Relaxed structures: Pnma TiSi(210) on Fd-3m Lu2Ti2O7(100)

2 cells of TiSi(210) on 2 of Lu2Ti2O7(100), with [001] along [001]; the film is strained by +2.0% and −0.4% in the plane and +0.0% along its normal. The learned potential PET-MAD placed the film on the substrate, for up to three pairs of terminations. DFT then relaxed up to 6 Å on each side of the interface, with the rest of the substrate held and the rest of the film rigid, and the same atoms of each slab alone.

The interface (32 Lu, 112 O, 40 Si and 72 Ti atoms), relaxed in r2SCAN+rVV10:
256
Lattice="7.0265 7.0265 0 -7.0265 7.0265 0 0 0 48" pbc="T T F"
O -2.269 5.097 6.961
O 4.758 5.097 6.961
O -2.276 8.955 6.958
O 4.75 8.955 6.958
Ti -2.33 3.513 7.845
Ti -2.33 10.54 7.845
Lu -1.822 7.032 7.896
Lu 5.204 7.032 7.896
O 3.217 3.514 9.042
O 3.217 10.54 9.042
O -1.39 2.237 9.238
O -1.39 4.782 9.241
O -1.39 9.263 9.238
O -1.39 11.808 9.241
O -3.365 7.028 9.252
O 3.661 7.028 9.252
O -0.033 7.024 9.586
O 6.994 7.024 9.586
Lu -3.449 5.252 10.381
Lu 3.577 5.252 10.381
Lu -3.448 8.806 10.381
Lu 3.578 8.806 10.381
Ti -0.202 1.707 10.465
Ti -0.204 5.31 10.467
Ti -0.202 8.734 10.465
Ti -0.204 12.336 10.467
O 0.046 3.511 11.269
O 0.046 10.538 11.269
O -5.487 5.573 11.442
O 1.54 5.573 11.442
O -5.485 8.482 11.442
O 1.541 8.482 11.442
O -3.477 3.514 11.729
O -1.502 5.577 11.689
O 5.524 5.577 11.689
O -1.502 8.476 11.688
O 5.525 8.476 11.688
O -3.477 10.54 11.729
O -3.496 7.026 12.226
O 3.53 7.026 12.226
Lu 1.743 3.51 12.832
Ti -5.233 7.024 12.79
Ti 1.794 7.024 12.79
Lu 1.743 10.537 12.832
Lu -1.775 3.514 12.939
Lu -1.775 10.54 12.939
Ti -1.75 7.026 13.022
Ti 5.277 7.026 13.022
O 0 0 13.73
O 0 7.027 13.73
O 0 3.513 14.139
O -4.98 5.559 14.139
O -2.046 5.559 14.139
O 2.046 5.559 14.139
O 4.98 5.559 14.139
O -4.981 8.494 14.139
O -2.046 8.494 14.139
O 2.046 8.494 14.139
O 4.981 8.494 14.139
O 0 10.54 14.139
O -3.513 3.513 14.548
O 3.513 3.513 14.548
Lu 0 1.757 15.381
Ti -3.513 5.27 15.381
Lu 0 5.27 15.381
Ti 3.513 5.27 15.381
Ti -3.513 8.783 15.381
Lu 0 8.783 15.381
Ti 3.513 8.783 15.381
Lu 0 12.296 15.381
O -3.513 7.027 16.214
O 3.513 7.026 16.214
O 0 0 16.623
O -2.046 2.046 16.623
O 2.046 2.046 16.623
O -4.981 4.981 16.623
O -2.046 4.981 16.623
O 2.046 4.981 16.623
O 4.981 4.981 16.623
O 0 7.027 16.623
O -2.046 9.072 16.623
O 2.046 9.073 16.623
O 0 3.513 17.033
O 0 10.54 17.033
Ti -1.757 3.513 17.866
Ti 1.757 3.513 17.866
Lu -5.27 7.027 17.866
Lu -1.757 7.027 17.866
Lu 1.757 7.027 17.866
Lu 5.27 7.027 17.866
Ti -1.757 10.54 17.866
Ti 1.757 10.54 17.866
O -3.513 3.513 18.698
O 3.513 3.513 18.698
O -1.467 2.046 19.108
O 1.467 2.046 19.108
O -1.467 4.981 19.108
O 1.467 4.981 19.108
O -3.513 7.027 19.108
O 3.513 7.026 19.108
O -1.467 9.072 19.108
O 1.467 9.072 19.108
O -1.467 12.007 19.108
O 1.467 12.007 19.108
O 0 0 19.517
O 0 7.027 19.517
Ti 0 1.757 20.35
Lu -3.513 5.27 20.35
Ti 0 5.27 20.35
Lu 3.513 5.27 20.35
Lu -3.513 8.783 20.35
Ti 0 8.783 20.35
Lu 3.513 8.783 20.35
Ti 0 12.296 20.35
O 0 3.513 21.183
O 0 10.54 21.183
O -1.467 1.467 21.592
O 1.467 1.467 21.592
O -3.513 3.513 21.592
O 3.513 3.513 21.592
O -5.559 5.559 21.592
O -1.467 5.559 21.592
O 1.467 5.559 21.592
O 5.559 5.559 21.592
O -1.467 8.494 21.592
O 1.467 8.494 21.592
O -3.513 7.027 22.001
O 3.513 7.026 22.001
Lu 1.607 3.522 22.619
Lu -1.637 10.533 22.649
Ti -5.25 7.034 22.762
Ti 1.73 7.022 22.761
Lu 1.79 10.551 22.827
Lu -1.767 3.506 22.898
Ti -1.725 7.016 22.856
Ti 5.24 7.011 22.877
O 0.028 0.039 23.57
O 0.04 6.987 23.668
O 0.01 10.539 23.902
O 0.029 3.519 23.966
O -4.897 8.753 24.017
O 2.105 5.288 24.066
O 4.959 5.504 24.146
O -2.017 8.596 24.145
O -5.072 5.525 24.153
O 1.949 8.543 24.164
O -1.911 5.521 24.305
O 5.103 8.525 24.288
O -3.498 3.519 24.368
Lu -0.103 12.336 25.114
Lu 0.154 1.7 25.206
Ti -3.574 5.339 25.212
Lu -0.069 8.777 25.168
Ti 3.442 8.767 25.21
Lu 0.159 5.293 25.305
Ti -3.604 8.84 25.329
Ti 3.335 5.197 25.43
O -2.905 10.55 25.642
O -3.459 7.129 26.041
O 3.534 6.953 26.056
O -6.705 6.914 26.331
O 0.302 7.152 26.43
O -0.369 3.463 26.548
O 0.238 10.619 26.494
O 2.022 2.089 26.591
O 1.948 4.928 26.685
O -4.206 4.842 26.814
O 2.757 9.243 26.805
Lu -5.113 6.999 27.649
Lu 1.977 7.269 27.614
Ti 0.974 3.299 27.738
Ti 1.562 10.665 27.714
O 0.644 1.593 28.621
O 1.194 9.073 28.665
O 1.328 12.197 28.777
O 0.877 4.49 29.05
Si -1.532 3.128 30.387
Si -4.033 7.394 30.402
Si -0.802 10.878 30.429
Ti 0.368 1.313 30.451
Si 2.214 6.673 30.491
Ti 1.186 9.132 30.539
Ti 3.876 4.747 30.781
Ti -2.259 5.621 30.753
Ti 1.549 12.312 30.76
Ti 0.693 4.428 30.934
Si 6.084 6.156 31.064
Si -0.138 6.927 31.094
Si -4.405 9.625 31.136
Si 3.317 10.427 31.104
Ti 4.241 7.974 31.248
Ti -1.967 8.791 31.23
Si 0.901 2.322 32.832
Si -3.396 5.057 32.889
Si 4.471 5.859 32.918
Si 0.147 8.561 32.879
Ti -1.599 3.171 33.021
Ti 1.971 6.702 33.04
Ti -4.223 7.554 33.006
Ti -0.718 11.044 33.017
Ti 3.15 3.717 33.507
Ti -1.243 6.337 33.489
Ti 6.662 7.235 33.513
Ti 2.266 9.858 33.532
Si 0.664 4.561 33.631
Si 1.389 12.355 33.587
Si 4.187 8.091 33.717
Si -2.099 8.812 33.709
Si -1.035 4.243 35.292
Si -5.292 7.01 35.289
Si 2.471 7.754 35.321
Si -1.772 10.536 35.307
Ti 0.87 2.457 35.445
Ti -3.497 5.118 35.443
Ti 4.383 5.97 35.445
Ti 0.016 8.632 35.443
Ti 1.193 5.631 35.938
Ti -3.168 8.294 35.938
Ti 4.706 9.144 35.938
Ti 0.345 11.807 35.938
Si 2.994 3.74 36.081
Si -1.274 6.509 36.078
Si 6.507 7.254 36.081
Si 2.239 10.022 36.078
Si -0.16 1.927 37.697
Si 3.353 5.44 37.697
Si -2.97 6.141 37.697
Si 0.544 9.654 37.697
Ti -1.042 4.393 37.872
Ti -5.439 7.024 37.873
Ti 2.471 7.906 37.872
Ti -1.925 10.537 37.873
Ti 1.958 3.191 38.384
Ti 5.471 6.704 38.384
Ti -0.725 7.536 38.382
Ti 2.788 11.05 38.382
Si 1.111 5.688 38.471
Si -3.219 8.385 38.471
Si 4.624 9.201 38.471
Si 0.294 11.898 38.471
Ti -0.279 1.913 40.193
Ti 3.234 5.426 40.193
Ti -2.956 6.26 40.194
Ti 0.557 9.774 40.194
Si -2.124 3.78 40.328
Si 1.389 7.293 40.328
Si -4.822 8.108 40.325
Si -1.309 11.621 40.325
Ti 0.047 5.052 40.62
Ti 3.56 8.566 40.62
Ti -2.581 9.45 40.618
Ti 0.933 12.963 40.618
Si 1.931 3.338 41.037
Si 5.445 6.852 41.037
Si -0.866 7.565 41.037
Si 2.647 11.079 41.037

The strained slab of Pnma TiSi(210) alone (40 Si and 40 Ti atoms), relaxed in r2SCAN+rVV10:
80
Lattice="7.0265 7.0265 0 -7.0265 7.0265 0 0 0 24" pbc="T T F"
Si -1.329 3.143 6.665
Si 2.184 6.656 6.665
Si -4.154 7.345 6.666
Si -0.641 10.858 6.665
Ti 0.369 1.238 7.054
Ti 3.882 4.751 7.054
Ti -2.249 5.647 7.053
Ti 1.264 9.16 7.053
Si -0.087 6.915 7.334
Si -4.413 9.616 7.335
Si 3.426 10.429 7.334
Si -0.9 13.13 7.335
Ti 0.754 4.434 7.49
Ti 4.268 7.947 7.49
Ti -1.932 8.774 7.49
Ti 1.581 12.287 7.49
Si 1.002 2.329 9.199
Si -3.34 5.013 9.198
Si 4.516 5.842 9.199
Si 0.173 8.526 9.198
Ti -1.5 3.159 9.315
Ti 2.013 6.672 9.315
Ti -4.17 7.516 9.315
Ti -0.657 11.029 9.315
Ti 3.217 3.692 9.799
Ti -1.19 6.312 9.798
Ti 6.73 7.205 9.799
Ti 2.324 9.825 9.798
Si 0.739 4.558 9.996
Si 4.253 8.071 9.996
Si -2.056 8.788 9.997
Si 1.457 12.301 9.997
Si -0.975 4.209 11.61
Si -5.222 6.988 11.609
Si 2.538 7.723 11.61
Si -1.708 10.502 11.609
Ti 0.938 2.422 11.753
Ti -3.429 5.084 11.751
Ti 4.452 5.935 11.753
Ti 0.085 8.597 11.751
Ti 1.261 5.597 12.246
Ti -3.1 8.259 12.247
Ti 4.774 9.11 12.246
Ti 0.414 11.772 12.247
Si 3.063 3.706 12.39
Si -1.206 6.474 12.387
Si 6.576 7.219 12.39
Si 2.307 9.988 12.387
Si -0.092 1.892 14.006
Si 3.422 5.405 14.006
Si -2.901 6.106 14.006
Si 0.612 9.62 14.006
Ti -0.974 4.358 14.181
Ti -5.37 6.99 14.182
Ti 2.539 7.871 14.181
Ti -1.857 10.503 14.182
Ti 2.026 3.156 14.693
Ti 5.54 6.67 14.693
Ti -0.656 7.502 14.691
Ti 2.857 11.015 14.691
Si 1.18 5.653 14.78
Si -3.151 8.35 14.779
Si 4.693 9.167 14.78
Si 0.363 11.863 14.779
Ti -0.21 1.878 16.502
Ti 3.303 5.391 16.502
Ti -2.887 6.226 16.503
Ti 0.626 9.739 16.503
Si -2.055 3.745 16.637
Si 1.458 7.258 16.637
Si -4.754 8.073 16.633
Si -1.24 11.586 16.633
Ti 0.116 5.018 16.928
Ti 3.629 8.531 16.928
Ti -2.512 9.416 16.927
Ti 1.001 12.929 16.927
Si 2 3.304 17.346
Si 5.513 6.817 17.346
Si -0.797 7.531 17.346
Si 2.716 11.044 17.346

The interface (32 Lu, 112 O, 40 Si and 72 Ti atoms), relaxed in r2SCAN+rVV10:
256
Lattice="7.0265 7.0265 0 -7.0265 7.0265 0 0 0 48" pbc="T T F"
O -1.7 2.233 7.238
O -1.7 9.259 7.238
Ti -1.801 3.566 8.425
Ti -1.801 10.592 8.425
Lu -1.485 7.521 8.548
Lu 5.542 7.521 8.548
O -0.823 5.16 8.856
O -0.823 12.186 8.856
O -3.401 4.047 9.096
O 3.625 4.047 9.096
O 1.24 2.646 9.529
O -3.301 7.26 9.473
O 3.726 7.26 9.473
O 1.24 9.673 9.529
O -1.574 2.341 9.752
O -1.574 9.367 9.752
O 0.018 0.213 10.038
O 0.018 7.239 10.038
Lu -3.864 9.193 10.32
Lu 3.162 9.193 10.32
Ti -0.101 5.449 10.646
Ti -0.101 12.476 10.646
Ti 0.147 2.038 10.776
Lu -3.555 5.583 10.77
Lu 3.471 5.583 10.77
Ti 0.147 9.065 10.776
O -5.54 5.775 11.633
O 1.487 5.775 11.633
O -0.007 3.738 11.702
O -1.545 5.717 11.678
O 5.481 5.717 11.678
O -0.007 10.765 11.702
O 1.588 1.591 11.927
O -3.528 3.651 11.909
O 3.498 3.651 11.909
O 1.588 8.618 11.927
O -1.308 1.524 12.102
O -1.308 8.551 12.102
O -3.516 6.974 12.584
O 3.51 6.974 12.584
Lu -1.765 3.48 13.165
Ti -5.256 7.057 13.188
Ti -1.723 7.146 13.187
Ti 1.77 7.057 13.188
Ti 5.303 7.146 13.187
Lu -1.765 10.507 13.165
Lu 1.813 3.494 13.252
Lu 1.813 10.521 13.252
O 0 0 14.029
O 0 7.027 14.029
O 0 3.513 14.438
O -4.98 5.559 14.438
O -2.046 5.559 14.438
O 2.046 5.559 14.438
O 4.98 5.559 14.438
O -4.981 8.494 14.438
O -2.046 8.494 14.438
O 2.046 8.494 14.438
O 4.981 8.494 14.438
O 0 10.54 14.438
O -3.513 3.513 14.848
O 3.513 3.513 14.848
Lu 0 1.757 15.681
Ti -3.513 5.27 15.681
Lu 0 5.27 15.681
Ti 3.513 5.27 15.681
Ti -3.513 8.783 15.681
Lu 0 8.783 15.681
Ti 3.513 8.783 15.681
Lu 0 12.296 15.681
O -3.513 7.027 16.514
O 3.513 7.026 16.514
O 0 0 16.923
O -2.046 2.046 16.923
O 2.046 2.046 16.923
O -4.981 4.981 16.923
O -2.046 4.981 16.923
O 2.046 4.981 16.923
O 4.981 4.981 16.923
O 0 7.027 16.923
O -2.046 9.072 16.923
O 2.046 9.073 16.923
O 0 3.513 17.332
O 0 10.54 17.332
Ti -1.757 3.513 18.165
Ti 1.757 3.513 18.165
Lu -5.27 7.027 18.165
Lu -1.757 7.027 18.165
Lu 1.757 7.027 18.165
Lu 5.27 7.027 18.165
Ti -1.757 10.54 18.165
Ti 1.757 10.54 18.165
O -3.513 3.513 18.998
O 3.513 3.513 18.998
O -1.467 2.046 19.407
O 1.467 2.046 19.407
O -1.467 4.981 19.407
O 1.467 4.981 19.407
O -3.513 7.027 19.407
O 3.513 7.026 19.407
O -1.467 9.072 19.407
O 1.467 9.072 19.407
O -1.467 12.007 19.407
O 1.467 12.007 19.407
O 0 0 19.816
O 0 7.027 19.816
Ti 0 1.757 20.649
Lu -3.513 5.27 20.649
Ti 0 5.27 20.649
Lu 3.513 5.27 20.649
Lu -3.513 8.783 20.649
Ti 0 8.783 20.649
Lu 3.513 8.783 20.649
Ti 0 12.296 20.649
O 0 3.513 21.482
O 0 10.54 21.482
O -1.467 1.467 21.891
O 1.467 1.467 21.891
O -3.513 3.513 21.891
O 3.513 3.513 21.891
O -5.559 5.559 21.891
O -1.467 5.559 21.891
O 1.467 5.559 21.891
O 5.559 5.559 21.891
O -1.467 8.494 21.891
O 1.467 8.494 21.891
O -3.513 7.027 22.3
O 3.513 7.026 22.3
Lu -1.731 3.571 23.097
Lu 1.747 3.557 23.119
Ti 1.77 6.918 23.142
Ti -1.751 7.018 23.108
Ti 5.263 7.027 23.117
Lu -1.725 10.597 23.096
Ti -5.245 6.891 23.166
Lu 1.76 10.619 23.16
O -0.012 0.024 23.794
O -0.009 7.043 23.861
O -0.001 3.489 24.323
O -1.972 5.517 24.327
O 2.051 5.545 24.326
O -0.005 10.539 24.345
O -4.971 5.527 24.358
O 5.045 5.526 24.372
O -5.053 8.491 24.463
O 1.964 8.507 24.477
O 5.008 8.424 24.582
O -1.975 8.484 24.559
O -3.522 10.488 24.66
O 3.536 10.476 24.695
Lu -0.026 1.573 25.405
Lu 0.004 8.645 25.466
Ti -3.602 8.755 25.506
Ti 3.378 8.754 25.575
Ti -3.259 5.128 25.692
Ti 3.678 5.144 25.669
Lu -0.106 5.192 25.703
Lu -0.227 12.174 25.786
O -3.475 6.999 26.196
O 3.482 6.997 26.282
O -6.656 6.999 26.714
O -1.944 4.766 26.76
O 2.018 4.873 26.794
O 0.311 7.034 26.791
O -2.09 11.755 26.796
O 0.036 3.095 26.987
O -4.8 4.881 26.956
O 0.053 10.254 27.016
O -4.38 9.109 27.213
O 2.518 9.165 27.211
Ti 1.506 3.413 27.849
Lu 2.039 6.814 27.847
Lu -4.91 6.87 27.771
Ti 1.48 10.591 27.984
O 0.919 12.265 29.145
O 1.52 4.895 29.214
Si -2.033 6.037 30.072
Si 1.403 2.103 30.156
Si 5.258 5.329 30.157
Si 2.113 8.948 30.17
Ti -6.629 6.724 30.439
Ti -2.927 3.563 30.537
Ti 2.932 4.403 30.506
Ti -0.371 8.006 30.507
Si -0.856 2.189 30.749
Ti 0.087 4.74 30.791
Si -1.715 10.106 30.752
Ti 0.807 11.042 30.857
Si -4.222 5.78 30.968
Si 1.852 6.741 31.017
Ti 4.282 7.474 30.961
Ti -3.442 8.205 30.973
Si 6.406 7.618 32.623
Si -3.325 10.332 32.646
Ti 1.22 2.459 32.746
Si -4.098 4.116 32.679
Si 0.169 6.857 32.674
Ti -2.28 6.01 32.781
Ti 2.059 8.684 32.791
Ti -1.479 12.174 32.765
Ti -1.948 2.816 33.227
Ti -1.116 9.005 33.241
Ti 2.384 5.44 33.264
Ti -5.503 6.324 33.253
Si -0.068 4.591 33.394
Si 0.663 10.893 33.419
Si 4.176 7.377 33.459
Si -3.586 8.114 33.465
Si -1.785 4.912 35.047
Si 4.496 5.654 35.062
Si -5.312 8.435 35.059
Si 0.974 9.176 35.059
Ti 0.106 6.711 35.199
Ti 6.281 7.565 35.201
Ti -3.407 10.225 35.199
Ti 2.768 11.078 35.201
Ti 0.444 3.527 35.694
Ti -3.069 7.04 35.694
Ti 3.107 7.888 35.694
Ti -0.406 11.401 35.694
Si -2.029 2.663 35.837
Si 2.229 5.421 35.834
Si -5.542 6.176 35.837
Si -1.284 8.934 35.834
Si 2.597 3.726 37.453
Si -0.916 7.239 37.453
Si 3.298 10.048 37.453
Si -0.215 13.562 37.453
Ti -1.8 4.77 37.63
Ti 4.345 5.653 37.628
Ti -5.313 8.283 37.63
Ti 0.832 9.166 37.628
Ti -1.48 1.626 38.141
Ti -4.993 5.14 38.141
Ti 1.202 5.97 38.139
Ti -2.311 9.484 38.139
Si 0.353 3.476 38.227
Si -3.16 6.989 38.227
Si 3.05 7.806 38.227
Si -0.463 11.32 38.227
Ti 3.312 9.93 39.949
Ti -0.201 13.443 39.949
Ti 2.478 3.739 39.95
Ti -1.035 7.253 39.95
Si 0.63 1.873 40.081
Si -2.883 5.386 40.081
Si 1.445 8.085 40.084
Si -2.068 11.598 40.084
Ti -0.712 4.114 40.374
Ti 3.686 6.742 40.376
Ti -4.226 7.628 40.374
Ti 0.172 10.255 40.376
Si 1.173 5.829 40.794
Si 5.4 8.627 40.794
Si -2.341 9.342 40.794
Si 1.886 12.14 40.794
